Relaxed crystal structures

AcTaO4 (P21/c), relaxed in HSE06:
{"group": "P2_1/c", "cell": {"a": 7.7, "b": 5.694, "c": 8.035, "beta": 102.77}, "sites": [["Ac", "4e", 0.3359, 0.765, 0.0939], ["Ta", "4e", 0.17, 0.2655, 0.3114], ["O", "4e", 0.1685, 0.1885, 0.0476], ["O", "4e", 0.0454, 0.5715, 0.2251], ["O", "4e", 0.379, 0.4787, 0.3343], ["O", "4e", 0.3388, 0.0136, 0.3547]]}

LaTaO4 (P21), relaxed in HSE06:
{"group": "P2_1", "cell": {"a": 7.791, "b": 5.574, "c": 7.805, "beta": 104.31}, "sites": [["La", "2a", 0.1294, 0, 0.1585], ["La", "2a", 0.1803, 0.0494, 0.6628], ["Ta", "2a", 0.3326, 0.5528, 0.4523], ["Ta", "2a", 0.3333, 0.5561, 0.9547], ["O", "2a", 0.1078, 0.7553, 0.4197], ["O", "2a", 0.1215, 0.7667, 0.8853], ["O", "2a", 0.1641, 0.2925, 0.9322], ["O", "2a", 0.1884, 0.2779, 0.3991], ["O", "2a", 0.3206, 0.6358, 0.2036], ["O", "2a", 0.3383, 0.4891, 0.7084], ["O", "2a", 0.4445, 0.8848, 0.5306], ["O", "2a", 0.4552, 0.8723, 0.9411]]}

AcNbO4 (Cc), relaxed in HSE06:
{"group": "Cc", "cell": {"a": 4.029, "b": 14.618, "c": 5.777, "beta": 90.16}, "sites": [["Ac", "4a", 0, 0.1632, 0], ["Nb", "4a", 0.0205, 0.4142, 0.9568], ["O", "4a", 0.4815, 0.0297, 0.1135], ["O", "4a", 0.4876, 0.4172, 0.9265], ["O", "4a", 0.4929, 0.1966, 0.2545], ["O", "4a", 0.4954, 0.1623, 0.7145]]}
